Relaxed structures: R-3c Ga2O3(01-12) on Pnma LaGaO3(110)

2 cells of Ga2O3(01-12) on 1 of LaGaO3(110), with [01-1-1] along [001]; the film is strained by +3.6% and −4.6% in the plane and +1.1% along its normal. The learned potential PET-MAD placed the film on the substrate, for up to three pairs of terminations. DFT then relaxed up to 6 Å on each side of the interface, with the rest of the substrate held and the rest of the film rigid, and the same atoms of each slab alone.

The strained slab of R-3c Ga2O3(01-12) alone (40 Ga and 60 O atoms), relaxed in r2SCAN+rVV10:
100
Lattice="5.5103 0 0 0 9.5152 0 0 0 30.24" pbc="T T F"
O 4.597 2.294 6.709
O 1.841 3.208 6.708
O 4.597 7.051 6.709
O 1.841 7.966 6.708
Ga 0.879 1.696 7.113
Ga 3.634 3.805 7.114
Ga 0.879 6.454 7.113
Ga 3.634 8.563 7.113
O 5.272 0.11 7.701
O 2.516 0.633 7.701
O 5.272 4.869 7.701
O 2.517 5.391 7.702
Ga 4.053 1.514 8.524
Ga 1.298 3.988 8.524
Ga 4.053 6.271 8.525
Ga 1.298 8.746 8.524
O 0.501 2.309 8.952
O 3.256 3.193 8.952
O 0.501 7.066 8.952
O 3.256 7.951 8.952
O 4.213 0.827 10.314
O 1.457 4.675 10.314
O 4.213 5.584 10.314
O 1.457 9.432 10.314
Ga 0.631 1.577 10.689
Ga 3.386 3.924 10.689
Ga 0.631 6.335 10.689
Ga 3.386 8.682 10.689
O 2.183 2.483 11.466
O 4.938 3.019 11.465
O 2.183 7.241 11.466
O 4.938 7.776 11.465
Ga 3.739 1.577 12.221
Ga 0.982 3.923 12.221
Ga 3.739 6.334 12.221
Ga 0.982 8.681 12.221
O 0.159 0.835 12.56
O 2.915 4.668 12.559
O 0.159 5.593 12.56
O 2.915 9.425 12.559
O 3.879 2.289 13.998
O 1.124 3.214 13.999
O 3.879 7.047 13.998
O 1.124 7.972 13.999
Ga 0.296 1.549 14.338
Ga 3.053 3.958 14.338
Ga 0.296 6.307 14.338
Ga 3.053 8.716 14.338
O 4.605 0.106 15.115
O 1.851 0.638 15.114
O 4.605 4.864 15.115
O 1.851 5.396 15.114
Ga 3.402 1.544 15.893
Ga 0.649 3.956 15.892
Ga 3.402 6.302 15.893
Ga 0.649 8.713 15.892
O 5.335 2.289 16.231
O 2.579 3.214 16.232
O 5.335 7.046 16.231
O 2.579 7.972 16.232
O 3.544 0.835 17.671
O 0.788 4.668 17.67
O 3.544 5.593 17.671
O 0.788 9.425 17.67
Ga 5.473 1.58 18.01
Ga 2.716 3.928 18.01
Ga 5.473 6.337 18.01
Ga 2.716 8.686 18.01
O 1.515 2.485 18.787
O 4.271 3.017 18.786
O 1.515 7.242 18.787
O 4.271 7.774 18.786
Ga 3.072 1.58 19.555
Ga 0.316 3.926 19.554
Ga 3.072 6.338 19.555
Ga 0.316 8.683 19.554
O 4.997 0.825 19.925
O 2.243 4.678 19.925
O 4.997 5.583 19.925
O 2.243 9.436 19.925
O 3.205 2.313 21.296
O 0.449 3.193 21.296
O 3.205 7.071 21.296
O 0.449 7.951 21.296
Ga 5.155 1.514 21.717
Ga 2.4 3.991 21.718
Ga 5.155 6.272 21.717
Ga 2.4 8.748 21.718
O 3.93 0.117 22.546
O 1.177 0.63 22.544
O 3.93 4.874 22.546
O 1.177 5.388 22.544
Ga 2.821 1.698 23.133
Ga 0.066 3.808 23.132
Ga 2.821 6.456 23.133
Ga 0.066 8.566 23.132
O 4.617 2.295 23.545
O 1.861 3.21 23.547
O 4.617 7.052 23.545
O 1.861 7.967 23.547

The interface (58 Ga, 18 La and 114 O atoms), relaxed in r2SCAN+rVV10:
190
Lattice="5.5103 0 0 0 9.5152 0 0 0 51.84" pbc="T T F"
O 2.406 6.041 6.765
O 4.608 8.413 6.84
La 0.14 6.249 6.897
O 4.757 4.139 7.028
Ga 3.097 4.709 7.82
Ga 5.481 9.45 8.017
O 1.237 1.104 8.66
La 2.917 7.907 8.846
O 4.123 5.893 8.917
O 3.028 3.272 9.035
O 0.554 7.936 9.035
O 4.084 0.525 9.117
La 0.02 3.222 9.067
O 1.294 5.295 9.125
Ga 2.732 1.595 9.969
Ga 0.038 6.351 10.163
O 4.102 7.419 10.976
O 1.475 2.617 11.136
O 2.372 0.034 11.186
La 5.49 0.003 11.193
O 5.122 4.748 11.217
La 2.717 4.785 11.227
O 4.228 2.115 11.253
O 1.328 6.92 11.484
Ga 0 3.183 12.318
Ga 2.755 7.941 12.318
O 4.277 8.883 13.154
La 2.784 1.526 13.34
O 1.233 4.294 13.394
O 3.137 6.325 13.399
O 0.382 1.625 13.48
O 3.988 3.656 13.485
La 0.028 6.424 13.539
O 1.522 8.583 13.725
Ga 0 0.01 14.56
Ga 2.755 4.767 14.56
O 3.988 0.952 15.396
La 5.482 3.11 15.582
O 1.522 5.878 15.636
O 5.129 7.91 15.641
O 2.374 3.209 15.722
O 4.277 5.24 15.727
La 2.727 8.009 15.781
O 1.233 0.652 15.967
Ga 2.755 1.594 16.803
Ga 0 6.352 16.803
O 4.277 2.536 17.638
La 2.784 4.695 17.824
O 1.233 7.463 17.878
O 3.137 9.494 17.883
La 0.028 0.078 18.023
O 0.382 4.794 17.964
O 3.988 6.825 17.97
O 1.522 2.236 18.209
Ga 0 3.178 19.045
Ga 2.755 7.936 19.045
O 3.988 4.12 19.881
O 5.129 1.563 20.125
La 5.482 6.279 20.067
O 1.522 9.047 20.12
O 2.374 6.378 20.206
O 4.277 8.409 20.212
La 2.727 1.662 20.265
O 1.233 3.821 20.451
Ga 0.012 0.005 21.264
Ga 2.715 4.776 21.295
O 4.133 5.8 22.216
O 1.285 1.078 22.349
La 2.811 7.945 22.344
O 4.058 0.588 22.411
O 3.09 3.181 22.444
O 0.386 7.954 22.385
La 5.507 3.188 22.489
O 1.357 5.265 22.615
Ga 0.007 6.359 23.454
Ga 2.791 1.586 23.623
O 2.53 9.392 24.434
La 0.107 0.093 24.478
O 1.361 2.542 24.608
O 1.516 6.845 24.617
O 4.342 7.538 24.581
O 4.277 2.124 24.746
La 2.662 4.655 24.713
O 5.043 4.744 24.65
Ga 2.699 7.922 25.638
Ga 5.464 3.162 25.824
O 3.199 6.295 26.61
La 0.082 6.473 26.602
O 1.193 8.778 26.581
O 1.168 4.367 26.679
O 4.693 2.896 27.562
O 4.465 7.964 28.236
O 1.849 2.228 28.278
Ga 0.938 8.852 28.449
Ga 1.027 3.869 28.482
Ga 3.303 6.477 28.537
O 1.522 7.073 28.485
Ga 3.651 1.703 28.568
O 5.185 5.306 29.125
O 5.259 0.677 29.211
O 2.545 0.126 29.285
O 2.516 4.861 29.26
Ga 1.28 1.578 30.037
Ga 4.074 8.72 30.063
Ga 4.03 4.127 30.151
Ga 1.052 6.354 30.153
O 3.343 2.401 30.405
O 0.449 3.262 30.395
O 3.203 7.085 30.474
O 0.379 8.048 30.541
O 1.44 0.93 31.831
O 4.195 4.778 31.887
O 1.39 5.638 31.852
O 4.167 9.511 31.863
Ga 3.363 1.652 32.178
Ga 0.602 3.964 32.194
Ga 3.346 6.444 32.219
Ga 0.587 8.784 32.235
O 4.916 2.566 32.978
O 2.17 3.096 32.958
O 4.89 7.32 33.026
O 2.136 7.856 32.998
Ga 0.951 1.662 33.753
Ga 3.705 4.008 33.754
Ga 0.951 6.419 33.753
Ga 3.705 8.765 33.754
O 2.881 0.92 34.093
O 0.127 4.753 34.092
O 2.881 5.678 34.093
O 0.127 9.51 34.092
O 1.091 2.374 35.531
O 3.847 3.299 35.532
O 1.091 7.132 35.531
O 3.847 8.057 35.532
Ga 3.019 1.634 35.87
Ga 0.265 4.043 35.871
Ga 3.019 6.392 35.87
Ga 0.265 8.801 35.871
O 1.817 0.191 36.648
O 4.573 0.723 36.647
O 1.817 4.949 36.648
O 4.573 5.48 36.647
Ga 0.614 1.629 37.426
Ga 3.371 4.04 37.425
Ga 0.614 6.386 37.426
Ga 3.371 8.798 37.425
O 2.547 2.374 37.764
O 5.301 3.299 37.764
O 2.547 7.131 37.764
O 5.301 8.056 37.764
O 0.756 0.92 39.203
O 3.51 4.753 39.203
O 0.756 5.678 39.203
O 3.51 9.51 39.203
Ga 2.685 1.665 39.543
Ga 5.438 4.013 39.542
Ga 2.685 6.422 39.543
Ga 5.438 8.77 39.542
O 4.237 2.57 40.32
O 1.482 3.102 40.319
O 4.237 7.327 40.32
O 1.482 7.859 40.319
Ga 0.283 1.665 41.088
Ga 3.038 4.011 41.087
Ga 0.283 6.422 41.088
Ga 3.038 8.768 41.087
O 4.965 0.006 41.458
O 2.209 0.91 41.458
O 4.965 4.763 41.458
O 2.209 5.668 41.458
O 0.417 2.398 42.828
O 3.171 3.278 42.829
O 0.417 7.155 42.828
O 3.171 8.036 42.829
Ga 2.367 1.599 43.249
Ga 2.367 6.357 43.249
Ga 5.122 4.076 43.251
Ga 5.122 8.833 43.251
O 1.142 0.202 44.079
O 3.899 0.715 44.077
O 1.142 4.959 44.079
O 3.899 5.473 44.077
Ga 0.033 1.783 44.665
Ga 2.788 3.893 44.665
Ga 0.033 6.541 44.665
Ga 2.788 8.65 44.665
O 1.829 2.379 45.078
O 4.583 3.295 45.08
O 1.829 7.137 45.078
O 4.583 8.052 45.08

The interface (58 Ga, 18 La and 114 O atoms), relaxed in r2SCAN+rVV10:
190
Lattice="5.5103 0 0 0 9.5152 0 0 0 51.84" pbc="T T F"
O 5.397 8.693 6.506
La 0.134 6.468 6.872
O 2.514 6.509 7.079
O 0.97 4.206 7.21
Ga 0.012 0.022 8.046
Ga 2.568 4.84 8.036
O 4.361 5.676 8.748
O 1.175 1.106 8.966
O 3.152 3.285 9.021
La 2.814 7.848 9.043
O 4.014 0.464 9.064
La 0.051 3.336 9.126
O 0.387 7.913 9.072
O 1.58 5.501 9.529
Ga 2.762 1.634 10.008
Ga 0.005 6.353 10.243
O 3.995 7.277 11.029
La 5.508 0.012 11.236
O 1.499 2.657 11.223
O 2.408 0.038 11.277
O 4.237 2.099 11.33
O 5.149 4.754 11.305
La 2.75 4.775 11.441
O 1.208 7.063 11.617
Ga 0 3.183 12.411
Ga 2.755 7.941 12.411
O 4.277 8.883 13.247
La 2.784 1.526 13.432
O 1.233 4.294 13.486
O 3.137 6.325 13.491
O 0.382 1.625 13.572
O 3.988 3.656 13.578
La 0.028 6.424 13.631
O 1.522 8.583 13.817
Ga 0 0.01 14.653
Ga 2.755 4.767 14.653
O 3.988 0.952 15.489
La 5.482 3.11 15.675
O 1.522 5.878 15.728
O 5.129 7.91 15.733
O 2.374 3.209 15.815
O 4.277 5.24 15.82
La 2.727 8.009 15.874
O 1.233 0.652 16.059
Ga 2.755 1.594 16.895
Ga 0 6.352 16.895
O 4.277 2.536 17.731
La 2.784 4.695 17.917
O 1.233 7.463 17.97
O 3.137 9.494 17.976
La 0.028 0.078 18.116
O 0.382 4.794 18.057
O 3.988 6.825 18.062
O 1.522 2.236 18.302
Ga 0 3.178 19.137
Ga 2.755 7.936 19.137
O 3.988 4.12 19.973
O 5.129 1.563 20.218
La 5.482 6.279 20.159
O 1.522 9.047 20.213
O 2.374 6.378 20.299
O 4.277 8.409 20.304
La 2.727 1.662 20.358
O 1.233 3.821 20.544
Ga 2.75 4.764 21.362
Ga 5.499 9.512 21.374
O 4.242 5.695 22.22
O 1.227 1.089 22.512
O 3.098 3.135 22.497
La 0.009 3.19 22.519
O 0.341 7.947 22.475
La 2.763 7.875 22.47
O 3.967 0.477 22.55
O 1.521 5.426 22.709
Ga 0.026 6.347 23.536
Ga 2.748 1.529 23.779
O 4.063 7.212 24.525
O 5.245 4.704 24.554
La 5.459 9.36 24.599
O 4.409 2.029 24.694
La 2.808 4.851 24.698
O 1.607 2.725 24.83
O 2.355 9.423 24.784
O 1.294 7.054 24.881
Ga 0.016 3.121 25.636
Ga 2.712 7.949 26.058
O 2.883 5.974 26.74
O 4.405 8.786 26.691
La 5.471 6.327 26.773
O 4.934 4.063 27.004
O 1.633 7.888 27.739
O 1.472 3.043 28.497
Ga 4.754 8.966 28.513
O 4.21 1.969 28.591
Ga 2.581 6.365 28.638
O 4.39 7.139 28.682
Ga 5.101 3.624 28.78
Ga 2.35 1.541 28.986
O 0.858 5.399 29.311
O 0.636 0.418 29.441
O 3.616 4.811 29.462
O 3.25 9.477 29.56
Ga 2.01 3.992 30.222
Ga 4.861 6.242 30.314
Ga 4.729 1.474 30.404
Ga 1.807 8.599 30.436
O 2.719 6.978 30.626
O 0.031 3.156 30.692
O 2.759 2.278 30.758
O 0.09 7.869 30.836
O 1.798 4.633 32.048
O 4.56 0.766 32.123
O 4.566 5.54 32.081
O 1.798 9.408 32.153
Ga 5.406 3.886 32.446
Ga 2.634 6.285 32.408
Ga 2.62 1.55 32.489
Ga 5.374 8.612 32.521
O 1.072 2.448 33.25
O 3.843 2.976 33.244
O 3.82 7.715 33.236
O 1.104 7.179 33.283
Ga 5.034 1.53 34.008
Ga 2.281 3.876 34.009
Ga 5.034 6.288 34.008
Ga 2.281 8.634 34.009
O 3.104 0.789 34.348
O 0.348 4.621 34.347
O 3.104 5.546 34.348
O 0.348 9.379 34.347
O 4.895 2.243 35.786
O 2.139 3.168 35.787
O 4.895 7 35.786
O 2.139 7.925 35.787
Ga 2.967 1.503 36.126
Ga 0.21 3.912 36.126
Ga 2.967 6.26 36.126
Ga 0.21 8.67 36.126
O 4.168 0.06 36.903
O 1.412 0.591 36.902
O 4.168 4.817 36.903
O 1.412 5.349 36.902
Ga 5.371 1.498 37.681
Ga 2.615 3.909 37.68
Ga 5.371 6.255 37.681
Ga 2.615 8.667 37.68
O 3.439 2.242 38.019
O 0.684 3.167 38.02
O 3.439 7 38.019
O 0.684 7.925 38.02
O 5.229 0.789 39.459
O 2.475 4.622 39.458
O 5.229 5.546 39.459
O 2.475 9.379 39.458
Ga 3.3 1.533 39.798
Ga 0.547 3.881 39.798
Ga 3.3 6.291 39.798
Ga 0.547 8.639 39.798
O 1.748 2.438 40.575
O 4.503 2.97 40.574
O 1.748 7.196 40.575
O 4.503 7.728 40.574
Ga 0.192 1.533 41.343
Ga 2.947 3.879 41.342
Ga 0.192 6.291 41.343
Ga 2.947 8.637 41.342
O 3.776 0.779 41.713
O 1.02 4.632 41.713
O 3.776 5.536 41.713
O 1.02 9.39 41.713
O 0.058 2.266 43.084
O 2.814 3.147 43.084
O 0.058 7.024 43.084
O 2.814 7.905 43.084
Ga 3.618 1.468 43.505
Ga 0.863 3.944 43.506
Ga 3.618 6.226 43.505
Ga 0.863 8.702 43.506
O 4.843 0.07 44.334
O 2.087 0.584 44.332
O 4.843 4.828 44.334
O 2.087 5.342 44.332
Ga 0.442 1.652 44.92
Ga 3.197 3.761 44.92
Ga 0.442 6.41 44.92
Ga 3.197 8.519 44.92
O 4.157 2.248 45.333
O 1.402 3.163 45.335
O 4.157 7.006 45.333
O 1.402 7.921 45.335
